Relaxed structures: Pm-3m Cu3Au(110) on P-3m1 Mg3Nb6O11(11-20)

4 cells of Cu3Au(110) on 1 of Mg3Nb6O11(11-20), with [001] along [0001]; the film is strained by −0.1% and −0.9% in the plane and +0.5% along its normal. The learned potential PET-MAD placed the film on the substrate, for up to three pairs of terminations. DFT then relaxed up to 6 Å on each side of the interface, with the rest of the substrate held and the rest of the film rigid, and the same atoms of each slab alone.

The interface (20 Au, 60 Cu, 24 Mg, 48 Nb and 88 O atoms), relaxed in r2SCAN+rVV10:
240
Lattice="7.4452 0 0 0 10.4464 0 0 0 50.4" pbc="T T F"
O 3.658 7.537 6.642
O 1.209 4.414 6.926
O 6.108 5.948 6.865
Nb 2.503 5.977 6.877
Nb 4.928 4.416 6.952
Nb 4.832 6.92 8.096
Nb 2.464 3.58 8.234
O 1.257 6.822 8.244
O 1.42 1.797 8.272
O 6.13 3.493 8.26
Mg 7.411 5.221 8.281
O 6.076 8.611 8.349
O 3.76 0.022 8.43
Mg 7.008 1.827 8.534
Mg 0.495 8.549 8.516
Nb 4.828 4.425 9.629
Nb 2.607 6.022 9.639
O 6.141 6.022 9.637
O 1.292 4.392 9.691
O 3.736 7.825 9.738
Nb 2.61 0.809 9.772
O 3.705 2.615 9.787
Nb 4.866 9.627 9.79
O 6.185 0.785 9.893
O 1.282 9.648 9.864
O 6.044 3.484 11.247
O 1.388 6.967 11.237
O 1.264 1.629 11.276
Nb 4.85 1.601 11.283
Mg 0.564 3.468 11.315
O 3.733 5.238 11.258
Mg 6.85 6.945 11.258
Nb 2.601 8.847 11.28
O 6.181 8.809 11.295
Mg 0.005 10.434 11.306
Nb 2.581 0.807 12.668
O 6.161 0.816 12.683
O 1.284 9.631 12.683
Nb 4.864 9.64 12.668
O 3.723 2.612 12.778
O 3.723 7.835 12.778
O 1.284 4.408 12.873
Nb 4.864 4.416 12.888
Nb 2.581 6.03 12.888
O 6.161 6.039 12.873
O 3.723 0 14.286
O 1.393 1.741 14.286
Mg 6.878 1.741 14.286
Nb 2.581 3.61 14.286
O 6.161 3.592 14.286
Mg 0 5.223 14.286
Nb 4.864 6.837 14.286
O 1.284 6.854 14.286
Mg 0.567 8.705 14.286
O 6.053 8.705 14.286
O 1.284 4.408 15.698
Nb 4.864 4.416 15.683
Nb 2.581 6.03 15.683
O 6.161 6.039 15.698
O 3.723 2.612 15.794
O 3.723 7.835 15.794
Nb 2.581 0.807 15.904
O 6.161 0.816 15.889
O 1.284 9.631 15.889
Nb 4.864 9.64 15.904
Mg 0 0 17.302
O 1.284 1.631 17.302
Nb 4.864 1.614 17.302
Mg 0.567 3.482 17.302
O 6.053 3.482 17.302
O 3.723 5.223 17.302
O 1.393 6.964 17.302
Mg 6.878 6.964 17.302
Nb 2.581 8.833 17.302
O 6.161 8.815 17.302
Nb 2.581 0.807 18.699
O 6.161 0.816 18.714
O 1.284 9.631 18.714
Nb 4.864 9.64 18.699
O 3.723 2.612 18.809
O 3.723 7.835 18.809
O 1.284 4.408 18.905
Nb 4.864 4.416 18.92
Nb 2.581 6.03 18.92
O 6.161 6.039 18.905
O 3.723 0 20.317
O 1.393 1.741 20.317
Mg 6.878 1.741 20.317
Nb 2.581 3.61 20.317
O 6.161 3.592 20.317
Mg 0 5.223 20.317
Nb 4.864 6.837 20.317
O 1.284 6.854 20.317
Mg 0.567 8.705 20.317
O 6.053 8.705 20.317
O 1.284 4.408 21.73
Nb 4.864 4.416 21.715
Nb 2.581 6.03 21.715
O 6.161 6.039 21.73
O 3.723 2.612 21.825
O 3.723 7.835 21.825
Nb 2.581 0.807 21.935
O 6.161 0.816 21.92
O 1.284 9.631 21.92
Nb 4.864 9.64 21.935
Mg 0 0 23.333
O 1.284 1.631 23.333
Nb 4.864 1.614 23.333
Mg 0.567 3.482 23.333
O 6.053 3.482 23.333
O 3.723 5.223 23.333
O 1.393 6.964 23.333
Mg 6.878 6.964 23.333
Nb 2.581 8.833 23.333
O 6.161 8.815 23.333
Nb 2.581 0.807 24.73
O 6.161 0.816 24.745
O 1.284 9.631 24.745
Nb 4.864 9.64 24.73
O 3.723 2.612 24.841
O 3.723 7.835 24.841
O 1.284 4.408 24.936
O 6.161 6.039 24.936
Nb 4.864 4.416 24.951
Nb 2.581 6.03 24.951
O 1.403 1.731 26.349
Mg 6.868 1.759 26.348
O 6.18 3.602 26.315
Nb 4.864 6.839 26.348
O 1.279 6.858 26.314
Mg 0.565 8.691 26.346
O 3.714 10.44 26.345
Nb 2.582 3.619 26.353
Mg 0.005 5.227 26.353
O 6.03 8.723 26.361
O 3.724 2.602 27.818
O 1.287 4.415 27.778
Nb 4.879 4.412 27.782
Nb 2.584 6.046 27.787
O 6.173 6.056 27.76
O 3.688 7.867 27.842
Nb 2.578 0.814 27.948
O 6.11 0.797 27.894
O 1.308 9.659 27.915
Nb 4.829 9.621 27.968
Mg 7.433 0.05 29.224
O 6.071 3.396 29.247
O 3.765 5.284 29.216
O 1.398 7.109 29.188
O 1.31 1.659 29.319
O 6.15 8.832 29.3
Nb 4.854 1.701 29.391
Mg 0.566 3.517 29.409
Mg 6.92 6.988 29.351
Nb 2.51 8.811 29.435
O 6.175 0.816 30.608
O 1.16 9.702 30.629
O 3.626 2.574 30.723
Nb 2.553 0.899 30.784
Cu 4.771 5.656 30.752
Nb 4.972 9.592 30.79
Au 1.339 5.528 31.43
Cu 6.564 4.402 31.778
Cu 3.398 7.199 31.883
Cu 3.315 3.94 32.029
Cu 6.585 6.928 32.037
Cu 6.811 1.861 32.111
Cu 0.148 9.18 32.316
Cu 2.81 9.287 32.628
Cu 1.016 3.42 32.986
Au 4.74 0.716 33.231
Cu 5.143 8.561 33.222
Au 1.395 0.88 33.348
Cu 1.3 7.283 33.32
Cu 5.205 3.234 33.359
Au 4.823 5.73 33.409
Cu 2.411 5.127 34.005
Cu 3.125 2.486 34.446
Cu 7.033 4.934 34.471
Cu 6.822 10.11 34.512
Cu 6.926 2.188 34.621
Cu 6.774 7.431 34.59
Cu 3.257 7.51 34.613
Cu 3.124 10.183 34.837
Cu 1.266 6.258 35.841
Au 1.24 8.811 35.808
Cu 5.026 1.065 35.877
Au 1.314 3.646 35.859
Au 5.005 3.667 35.881
Cu 5.022 6.236 35.927
Au 5.035 8.858 35.919
Cu 1.269 1.013 35.953
Cu 3.151 2.329 37.221
Cu 6.874 2.329 37.221
Cu 3.151 4.941 37.221
Cu 6.874 4.941 37.221
Cu 3.151 7.552 37.221
Cu 6.874 7.552 37.221
Cu 3.151 10.164 37.221
Cu 6.874 10.164 37.221
Au 1.29 1.023 38.545
Au 5.013 1.023 38.545
Cu 1.29 3.635 38.545
Cu 5.013 3.635 38.545
Au 1.29 6.247 38.545
Au 5.013 6.247 38.545
Cu 1.29 8.858 38.545
Cu 5.013 8.858 38.545
Cu 3.151 2.324 39.864
Cu 6.874 2.324 39.864
Cu 3.151 4.947 39.865
Cu 6.874 4.947 39.865
Cu 3.151 7.547 39.864
Cu 6.874 7.547 39.864
Cu 3.151 10.17 39.865
Cu 6.874 10.17 39.865
Cu 1.285 1.023 41.174
Cu 5.007 1.023 41.174
Au 1.291 3.634 41.152
Au 5.014 3.634 41.152
Cu 1.285 6.246 41.174
Cu 5.007 6.246 41.174
Au 1.291 8.857 41.152
Au 5.014 8.857 41.152
Cu 3.151 2.326 42.534
Cu 6.874 2.326 42.534
Cu 3.15 4.94 42.535
Cu 6.873 4.94 42.535
Cu 3.151 7.549 42.534
Cu 6.874 7.549 42.534
Cu 3.15 10.163 42.535
Cu 6.873 10.163 42.535
Cu 1.286 3.633 43.721
Cu 5.009 3.633 43.721
Cu 1.286 8.856 43.721
Cu 5.009 8.856 43.721
Au 1.29 1.021 43.802
Au 5.012 1.021 43.802
Au 1.29 6.245 43.802
Au 5.012 6.245 43.802

The strained slab of Pm-3m Cu3Au(110) alone (20 Au and 60 Cu atoms), relaxed in r2SCAN+rVV10:
80
Lattice="7.4452 0 0 0 10.4464 0 0 0 25.6" pbc="T T F"
Cu 3.131 2.527 6.936
Cu 6.854 2.527 6.936
Cu 3.131 4.948 6.936
Cu 6.853 4.948 6.936
Cu 3.131 7.75 6.936
Cu 6.853 7.75 6.936
Cu 3.131 10.171 6.936
Cu 6.853 10.171 6.936
Au 1.269 1.126 8.008
Au 4.992 1.126 8.007
Cu 1.269 3.738 8.046
Cu 4.992 3.738 8.046
Au 1.269 6.349 8.007
Au 4.992 6.349 8.007
Cu 1.269 8.961 8.046
Cu 4.992 8.961 8.046
Cu 3.131 2.429 9.412
Cu 6.853 2.429 9.412
Cu 3.131 5.048 9.412
Cu 6.854 5.048 9.412
Cu 3.131 7.652 9.412
Cu 6.854 7.652 9.412
Cu 3.131 10.271 9.412
Cu 6.853 10.271 9.412
Cu 1.269 1.127 10.703
Cu 4.992 1.127 10.703
Au 1.27 3.738 10.719
Au 4.992 3.738 10.719
Cu 1.27 6.35 10.703
Cu 4.992 6.35 10.703
Au 1.27 8.961 10.719
Au 4.992 8.961 10.719
Cu 3.131 2.432 12.041
Cu 6.854 2.432 12.041
Cu 3.131 5.044 12.041
Cu 6.854 5.044 12.041
Cu 3.131 7.656 12.041
Cu 6.854 7.656 12.041
Cu 3.131 10.267 12.041
Cu 6.854 10.267 12.041
Au 1.27 1.127 13.365
Au 4.993 1.127 13.365
Cu 1.27 3.738 13.365
Cu 4.993 3.738 13.365
Au 1.27 6.35 13.365
Au 4.993 6.35 13.365
Cu 1.27 8.961 13.365
Cu 4.993 8.961 13.365
Cu 3.131 2.427 14.684
Cu 6.854 2.427 14.684
Cu 3.131 5.05 14.685
Cu 6.854 5.05 14.685
Cu 3.131 7.65 14.684
Cu 6.854 7.65 14.684
Cu 3.131 10.273 14.685
Cu 6.854 10.273 14.685
Cu 1.265 1.126 15.994
Cu 4.987 1.126 15.994
Au 1.271 3.737 15.972
Au 4.994 3.737 15.972
Cu 1.265 6.35 15.994
Cu 4.987 6.35 15.994
Au 1.271 8.961 15.972
Au 4.994 8.961 15.972
Cu 3.131 2.429 17.354
Cu 6.854 2.429 17.354
Cu 3.13 5.043 17.355
Cu 6.853 5.043 17.355
Cu 3.131 7.652 17.354
Cu 6.854 7.652 17.354
Cu 3.13 10.267 17.355
Cu 6.853 10.267 17.355
Cu 1.266 3.736 18.541
Cu 4.989 3.736 18.541
Cu 1.266 8.96 18.541
Cu 4.989 8.96 18.541
Au 1.27 1.125 18.622
Au 4.992 1.125 18.622
Au 1.27 6.348 18.622
Au 4.992 6.348 18.622

The interface (20 Au, 60 Cu, 24 Mg, 48 Nb and 88 O atoms), relaxed in r2SCAN+rVV10:
240
Lattice="7.4452 0 0 0 10.4464 0 0 0 50.4" pbc="T T F"
O 3.36 2.787 6.644
O 1.519 9.88 6.677
O 5.851 6.064 6.867
Nb 2.561 0.895 7.072
Nb 4.476 4.547 7.077
Mg 0.649 8.715 8.045
O 1.063 1.83 8.055
O 6.064 3.672 8.078
O 3.892 0.141 8.237
Mg 7.358 5.335 8.16
O 1.22 6.824 8.174
Mg 6.628 1.854 8.322
O 6.133 8.717 8.296
Nb 5.04 6.979 8.389
Nb 2.539 3.366 8.476
Nb 2.537 6.091 9.395
O 1.142 4.41 9.486
O 3.629 7.898 9.608
Nb 4.819 4.478 9.686
O 6.176 6.076 9.703
Nb 2.508 0.838 9.784
Nb 4.882 9.645 9.791
O 1.285 9.654 9.784
O 6.153 0.839 9.857
O 3.724 2.655 9.884
O 1.283 1.658 11.222
Mg 0.563 3.521 11.234
O 6.056 3.477 11.22
O 3.673 5.275 11.224
O 1.466 6.941 11.16
O 6.172 8.821 11.239
Nb 2.594 8.85 11.217
Mg 0.002 10.436 11.236
Nb 4.865 1.597 11.295
Mg 6.956 7.014 11.289
Nb 2.581 0.807 12.634
O 6.161 0.816 12.649
O 1.284 9.631 12.649
Nb 4.864 9.64 12.634
O 3.723 2.612 12.744
O 3.723 7.835 12.744
O 1.284 4.408 12.839
O 6.161 6.039 12.839
Nb 4.864 4.416 12.854
Nb 2.581 6.03 12.854
O 3.723 0 14.252
O 1.393 1.741 14.252
Mg 6.878 1.741 14.252
Nb 2.581 3.61 14.252
O 6.161 3.592 14.252
Mg 0 5.223 14.252
Nb 4.864 6.837 14.252
O 1.284 6.854 14.252
Mg 0.567 8.705 14.252
O 6.053 8.705 14.252
Nb 4.864 4.416 15.649
Nb 2.581 6.03 15.649
O 1.284 4.408 15.664
O 6.161 6.039 15.664
O 3.723 2.612 15.76
O 3.723 7.835 15.76
Nb 2.581 0.807 15.87
O 6.161 0.816 15.855
O 1.284 9.631 15.855
Nb 4.864 9.64 15.87
Mg 0 0 17.268
O 1.284 1.631 17.268
Nb 4.864 1.614 17.268
Mg 0.567 3.482 17.268
O 6.053 3.482 17.268
O 3.723 5.223 17.268
O 1.393 6.964 17.268
Mg 6.878 6.964 17.268
Nb 2.581 8.833 17.268
O 6.161 8.815 17.268
Nb 2.581 0.807 18.665
O 6.161 0.816 18.68
O 1.284 9.631 18.68
Nb 4.864 9.64 18.665
O 3.723 2.612 18.775
O 3.723 7.835 18.775
O 1.284 4.408 18.871
Nb 4.864 4.416 18.886
Nb 2.581 6.03 18.886
O 6.161 6.039 18.871
O 3.723 0 20.283
O 1.393 1.741 20.283
Mg 6.878 1.741 20.283
Nb 2.581 3.61 20.283
O 6.161 3.592 20.283
Mg 0 5.223 20.283
Nb 4.864 6.837 20.283
O 1.284 6.854 20.283
Mg 0.567 8.705 20.283
O 6.053 8.705 20.283
O 1.284 4.408 21.696
Nb 4.864 4.416 21.681
Nb 2.581 6.03 21.681
O 6.161 6.039 21.696
O 3.723 2.612 21.791
O 3.723 7.835 21.791
Nb 2.581 0.807 21.901
O 6.161 0.816 21.886
O 1.284 9.631 21.886
Nb 4.864 9.64 21.901
Mg 0 0 23.299
O 1.284 1.631 23.299
Nb 4.864 1.614 23.299
Mg 0.567 3.482 23.299
O 6.053 3.482 23.299
O 3.723 5.223 23.299
O 1.393 6.964 23.299
Mg 6.878 6.964 23.299
Nb 2.581 8.833 23.299
O 6.161 8.815 23.299
Nb 2.581 0.807 24.696
O 6.161 0.816 24.711
O 1.284 9.631 24.711
Nb 4.864 9.64 24.696
O 3.723 2.612 24.807
O 3.723 7.835 24.807
O 1.284 4.408 24.902
Nb 4.864 4.416 24.917
Nb 2.581 6.03 24.917
O 6.161 6.039 24.902
O 3.689 0.006 26.33
O 1.404 1.708 26.335
Mg 6.868 1.727 26.333
Nb 2.576 3.603 26.299
O 6.169 3.586 26.284
Mg 7.437 5.235 26.306
Nb 4.873 6.846 26.317
O 1.268 6.872 26.281
O 6.036 8.729 26.339
Mg 0.567 8.734 26.358
O 1.278 4.415 27.659
Nb 4.875 4.402 27.725
Nb 2.569 6.047 27.673
O 3.673 2.63 27.825
O 6.169 6.058 27.781
O 3.678 7.848 27.765
O 6.117 0.776 27.929
Nb 2.527 0.832 28.008
O 1.25 9.599 28.032
Nb 4.806 9.624 27.96
O 6.023 3.318 29.104
O 1.204 1.588 29.245
Mg 0.495 3.371 29.163
O 3.787 5.185 29.196
Nb 4.883 1.648 29.293
O 1.41 6.939 29.349
Nb 2.588 8.788 29.406
O 6.104 8.836 29.368
Mg 7.419 0.015 29.453
Mg 6.844 7.011 29.451
O 1.451 4.401 30.442
O 3.873 7.596 30.488
Nb 2.612 5.824 30.622
Cu 2.694 0.712 30.688
O 5.947 0.774 30.708
Nb 4.734 9.463 30.83
Cu 1.131 9.578 31.897
Cu 4.694 1.701 32.049
Cu 4.723 4.385 32.105
Cu 4.779 6.775 32.067
Cu 0.969 1.615 32.181
Cu 0.892 4.523 32.269
Cu 0.915 7.06 32.254
Au 6.448 8.407 33.071
Cu 2.898 0.435 33.209
Au 2.854 3.037 33.224
Cu 6.589 0.466 33.304
Au 6.557 3.056 33.305
Cu 2.862 5.698 33.301
Cu 6.527 5.731 33.33
Au 2.938 8.316 33.275
Cu 0.967 9.601 34.543
Cu 4.708 1.766 34.631
Cu 4.699 4.375 34.649
Cu 4.744 7.035 34.644
Cu 4.716 9.662 34.564
Cu 0.995 1.79 34.656
Cu 1 4.372 34.672
Cu 0.983 7.042 34.687
Au 2.84 0.462 35.912
Au 6.575 0.461 35.943
Cu 2.855 3.08 35.915
Au 2.865 5.7 35.949
Cu 2.857 8.318 35.928
Cu 6.579 8.322 35.868
Cu 6.555 3.08 35.959
Au 6.571 5.699 35.954
Cu 0.99 1.774 37.269
Cu 4.713 1.774 37.269
Cu 0.99 4.386 37.269
Cu 4.713 4.386 37.269
Cu 0.99 6.997 37.269
Cu 4.713 6.997 37.269
Cu 0.99 9.609 37.269
Cu 4.713 9.609 37.269
Cu 2.852 0.469 38.593
Cu 6.574 0.469 38.593
Au 2.852 3.08 38.593
Au 6.574 3.08 38.593
Cu 2.852 5.692 38.593
Cu 6.574 5.692 38.593
Au 2.852 8.303 38.593
Au 6.574 8.303 38.593
Cu 0.99 1.78 39.913
Cu 4.713 1.78 39.913
Cu 0.99 4.381 39.912
Cu 4.713 4.381 39.912
Cu 0.99 7.004 39.913
Cu 4.713 7.004 39.913
Cu 0.99 9.604 39.912
Cu 4.713 9.604 39.912
Au 2.853 0.468 41.199
Au 6.575 0.468 41.199
Cu 2.846 3.08 41.221
Cu 6.569 3.08 41.221
Au 2.853 5.691 41.199
Au 6.575 5.691 41.199
Cu 2.846 8.303 41.221
Cu 6.569 8.303 41.221
Cu 0.989 1.774 42.583
Cu 4.712 1.774 42.583
Cu 0.991 4.383 42.582
Cu 4.713 4.383 42.582
Cu 0.989 6.997 42.583
Cu 4.712 6.997 42.583
Cu 0.991 9.606 42.582
Cu 4.713 9.606 42.582
Cu 2.848 0.467 43.769
Cu 6.571 0.467 43.769
Cu 2.848 5.69 43.769
Cu 6.571 5.69 43.769
Au 2.851 3.078 43.85
Au 6.574 3.078 43.85
Au 2.851 8.301 43.85
Au 6.574 8.301 43.85

The interface (20 Au, 60 Cu, 24 Mg, 48 Nb and 88 O atoms), relaxed in r2SCAN+rVV10:
240
Lattice="7.4452 0 0 0 10.4464 0 0 0 50.4" pbc="T T F"
O 3.658 7.537 6.508
O 6.108 5.948 6.732
Nb 2.503 5.977 6.743
O 1.209 4.414 6.792
Nb 4.928 4.416 6.818
Nb 4.832 6.92 7.963
O 1.42 1.797 8.138
O 6.13 3.493 8.126
Nb 2.464 3.58 8.101
Mg 7.411 5.221 8.148
O 1.257 6.822 8.11
O 6.076 8.611 8.215
O 3.76 0.022 8.296
Mg 7.008 1.827 8.4
Mg 0.495 8.549 8.382
Nb 4.828 4.425 9.495
Nb 2.607 6.022 9.505
O 6.141 6.022 9.504
Nb 2.61 0.809 9.638
O 1.292 4.392 9.557
O 3.736 7.825 9.604
O 3.705 2.615 9.653
O 1.282 9.648 9.73
Nb 4.866 9.627 9.656
O 6.185 0.785 9.759
O 1.264 1.629 11.142
Nb 4.85 1.601 11.149
O 6.044 3.484 11.113
O 3.733 5.238 11.124
Mg 6.85 6.945 11.124
O 1.388 6.967 11.104
Nb 2.601 8.847 11.147
Mg 0.564 3.468 11.181
O 6.181 8.809 11.161
Mg 0.005 10.434 11.172
Nb 2.581 0.807 12.534
O 6.161 0.816 12.549
O 1.284 9.631 12.549
Nb 4.864 9.64 12.534
O 3.723 2.612 12.644
O 3.723 7.835 12.644
O 1.284 4.408 12.739
O 6.161 6.039 12.739
Nb 4.864 4.416 12.755
Nb 2.581 6.03 12.755
O 3.723 0 14.152
O 1.393 1.741 14.152
Mg 6.878 1.741 14.152
Nb 2.581 3.61 14.152
O 6.161 3.592 14.152
Mg 0 5.223 14.152
Nb 4.864 6.837 14.152
O 1.284 6.854 14.152
Mg 0.567 8.705 14.152
O 6.053 8.705 14.152
Nb 4.864 4.416 15.549
Nb 2.581 6.03 15.549
O 1.284 4.408 15.564
O 6.161 6.039 15.564
O 3.723 2.612 15.66
O 3.723 7.835 15.66
Nb 2.581 0.807 15.77
O 6.161 0.816 15.755
O 1.284 9.631 15.755
Nb 4.864 9.64 15.77
Mg 0 0 17.168
O 1.284 1.631 17.168
Nb 4.864 1.614 17.168
Mg 0.567 3.482 17.168
O 6.053 3.482 17.168
O 3.723 5.223 17.168
O 1.393 6.964 17.168
Mg 6.878 6.964 17.168
Nb 2.581 8.833 17.168
O 6.161 8.815 17.168
Nb 2.581 0.807 18.565
O 6.161 0.816 18.58
O 1.284 9.631 18.58
Nb 4.864 9.64 18.565
O 3.723 2.612 18.675
O 3.723 7.835 18.675
O 1.284 4.408 18.771
Nb 4.864 4.416 18.786
Nb 2.581 6.03 18.786
O 6.161 6.039 18.771
O 3.723 0 20.183
O 1.393 1.741 20.183
Mg 6.878 1.741 20.183
Nb 2.581 3.61 20.183
O 6.161 3.592 20.183
Mg 0 5.223 20.183
Nb 4.864 6.837 20.183
O 1.284 6.854 20.183
Mg 0.567 8.705 20.183
O 6.053 8.705 20.183
O 1.284 4.408 21.596
Nb 4.864 4.416 21.581
Nb 2.581 6.03 21.581
O 6.161 6.039 21.596
O 3.723 2.612 21.691
O 3.723 7.835 21.691
Nb 2.581 0.807 21.801
O 6.161 0.816 21.786
O 1.284 9.631 21.786
Nb 4.864 9.64 21.801
Mg 0 0 23.199
O 1.284 1.631 23.199
Nb 4.864 1.614 23.199
Mg 0.567 3.482 23.199
O 6.053 3.482 23.199
O 3.723 5.223 23.199
O 1.393 6.964 23.199
Mg 6.878 6.964 23.199
Nb 2.581 8.833 23.199
O 6.161 8.815 23.199
Nb 2.581 0.807 24.596
O 6.161 0.816 24.611
O 1.284 9.631 24.611
Nb 4.864 9.64 24.596
O 3.723 2.612 24.707
O 3.723 7.835 24.707
O 1.284 4.408 24.802
Nb 4.864 4.416 24.817
Nb 2.581 6.03 24.817
O 6.161 6.039 24.802
O 1.39 1.738 26.173
Mg 6.861 1.778 26.2
Nb 2.567 3.611 26.208
O 6.177 3.611 26.153
Mg 0.001 5.228 26.233
O 1.275 6.845 26.181
Nb 4.876 6.835 26.219
Mg 0.583 8.68 26.217
O 6.05 8.694 26.192
O 3.719 10.405 26.198
O 3.738 2.556 27.632
O 6.101 0.75 27.689
Nb 2.593 0.815 27.726
O 1.278 4.428 27.667
Nb 4.89 4.357 27.704
O 6.179 6.02 27.684
Nb 2.57 6.086 27.711
O 3.708 7.848 27.744
Nb 4.848 9.575 27.802
O 1.381 9.657 27.757
O 1.207 1.704 28.94
O 6.057 3.207 28.918
Mg 0.022 0.038 28.953
O 3.722 5.198 28.988
O 1.47 7.221 29.04
O 6.277 8.753 29.018
Nb 4.867 1.546 29.223
Mg 0.479 3.51 29.273
Mg 7.009 6.927 29.302
Nb 2.619 8.876 29.39
O 3.525 2.587 30.259
O 1.285 9.917 30.442
O 6.232 0.724 30.453
Nb 5.291 9.433 30.613
Nb 2.201 1.265 30.674
Au 0.167 2.661 32.041
Cu 0.037 5.186 32.033
Au 3.631 7.737 31.965
Au 7.301 7.703 32.025
Cu 3.747 5.208 32.151
Cu 0.142 10.333 32.193
Cu 3.631 10.346 32.344
Au 3.864 2.639 32.457
Cu 1.845 6.46 33.393
Cu 5.566 6.451 33.398
Cu 5.6 9.096 33.432
Cu 5.732 1.25 33.485
Cu 1.871 1.263 33.51
Cu 1.868 3.941 33.458
Cu 5.744 3.918 33.474
Cu 1.852 8.961 33.509
Cu 0.007 7.771 34.745
Cu 3.762 7.768 34.715
Cu 0.041 2.569 34.777
Au 0.041 5.202 34.797
Au 3.759 5.17 34.769
Au 0.053 10.373 34.797
Au 3.769 10.375 34.846
Cu 3.783 2.55 34.893
Cu 1.893 1.247 36.132
Cu 5.648 1.241 36.131
Cu 1.894 3.858 36.092
Cu 5.635 3.886 36.131
Cu 1.91 6.483 36.093
Cu 5.613 6.497 36.069
Cu 1.901 9.057 36.109
Cu 5.633 9.057 36.099
Au 0.044 2.553 37.438
Au 3.766 2.553 37.438
Cu 0.044 5.164 37.438
Cu 3.766 5.164 37.438
Au 0.044 7.776 37.438
Au 3.766 7.776 37.438
Cu 0.044 10.387 37.438
Cu 3.766 10.387 37.438
Cu 1.905 1.247 38.762
Cu 5.628 1.247 38.762
Cu 1.905 3.858 38.762
Cu 5.628 3.858 38.762
Cu 1.905 6.47 38.762
Cu 5.628 6.47 38.762
Cu 1.905 9.082 38.762
Cu 5.628 9.082 38.762
Cu 0.043 2.553 40.085
Cu 3.765 2.553 40.085
Au 0.045 5.164 40.065
Au 3.767 5.164 40.065
Cu 0.043 7.776 40.085
Cu 3.765 7.776 40.085
Au 0.045 10.387 40.065
Au 3.767 10.387 40.065
Cu 1.905 1.265 41.352
Cu 5.627 1.265 41.352
Cu 1.905 3.84 41.352
Cu 5.627 3.84 41.352
Cu 1.905 6.488 41.352
Cu 5.627 6.488 41.352
Cu 1.905 9.063 41.352
Cu 5.627 9.063 41.352
Cu 0.043 5.165 42.73
Cu 3.766 5.165 42.73
Cu 0.043 10.388 42.73
Cu 3.766 10.388 42.73
Au 0.044 2.553 42.781
Au 3.766 2.553 42.781
Au 0.044 7.776 42.781
Au 3.766 7.776 42.781
Cu 1.905 1.151 43.828
Cu 5.627 1.151 43.828
Cu 1.904 3.953 43.828
Cu 5.627 3.953 43.828
Cu 1.905 6.375 43.828
Cu 5.627 6.375 43.828
Cu 1.904 9.177 43.828
Cu 5.627 9.177 43.828

The strained slab of Pm-3m Cu3Au(110) alone (20 Au and 60 Cu atoms), relaxed in r2SCAN+rVV10:
80
Lattice="7.4452 0 0 0 10.4464 0 0 0 25.6" pbc="T T F"
Au 0.121 2.502 6.966
Au 3.843 2.502 6.966
Cu 0.12 5.113 7.025
Cu 3.843 5.113 7.025
Au 0.121 7.725 6.966
Au 3.843 7.725 6.966
Cu 0.12 10.336 7.025
Cu 3.843 10.336 7.025
Cu 1.982 1.186 8.23
Cu 5.705 1.186 8.23
Cu 1.982 3.818 8.23
Cu 5.705 3.818 8.23
Cu 1.982 6.409 8.23
Cu 5.705 6.409 8.23
Cu 1.982 9.041 8.23
Cu 5.705 9.041 8.23
Cu 0.12 2.502 9.579
Cu 3.843 2.502 9.579
Au 0.121 5.114 9.599
Au 3.843 5.114 9.599
Cu 0.12 7.726 9.579
Cu 3.843 7.726 9.579
Au 0.121 10.337 9.599
Au 3.843 10.337 9.599
Cu 1.982 1.21 10.889
Cu 5.705 1.21 10.889
Cu 1.982 3.795 10.89
Cu 5.705 3.795 10.89
Cu 1.982 6.433 10.889
Cu 5.705 6.433 10.889
Cu 1.982 9.019 10.89
Cu 5.705 9.019 10.89
Au 0.121 2.503 12.233
Au 3.844 2.503 12.233
Cu 0.121 5.114 12.233
Cu 3.844 5.114 12.233
Au 0.121 7.726 12.233
Au 3.844 7.726 12.233
Cu 0.121 10.337 12.233
Cu 3.844 10.337 12.233
Cu 1.982 1.197 13.556
Cu 5.705 1.197 13.556
Cu 1.982 3.808 13.556
Cu 5.705 3.808 13.556
Cu 1.982 6.42 13.556
Cu 5.705 6.42 13.556
Cu 1.982 9.032 13.556
Cu 5.705 9.032 13.556
Cu 0.12 2.502 14.879
Cu 3.843 2.502 14.879
Au 0.122 5.114 14.859
Au 3.845 5.114 14.859
Cu 0.12 7.726 14.879
Cu 3.843 7.726 14.879
Au 0.122 10.337 14.859
Au 3.845 10.337 14.859
Cu 1.982 1.215 16.146
Cu 5.705 1.215 16.146
Cu 1.982 3.79 16.146
Cu 5.705 3.79 16.146
Cu 1.982 6.438 16.146
Cu 5.705 6.438 16.146
Cu 1.982 9.013 16.146
Cu 5.705 9.013 16.146
Cu 0.12 5.115 17.524
Cu 3.843 5.115 17.524
Cu 0.12 10.338 17.524
Cu 3.843 10.338 17.524
Au 0.121 2.503 17.575
Au 3.844 2.503 17.575
Au 0.121 7.726 17.575
Au 3.844 7.726 17.575
Cu 1.982 1.101 18.622
Cu 5.704 1.101 18.622
Cu 1.982 3.903 18.622
Cu 5.704 3.903 18.622
Cu 1.982 6.324 18.622
Cu 5.704 6.324 18.622
Cu 1.982 9.126 18.622
Cu 5.704 9.126 18.622
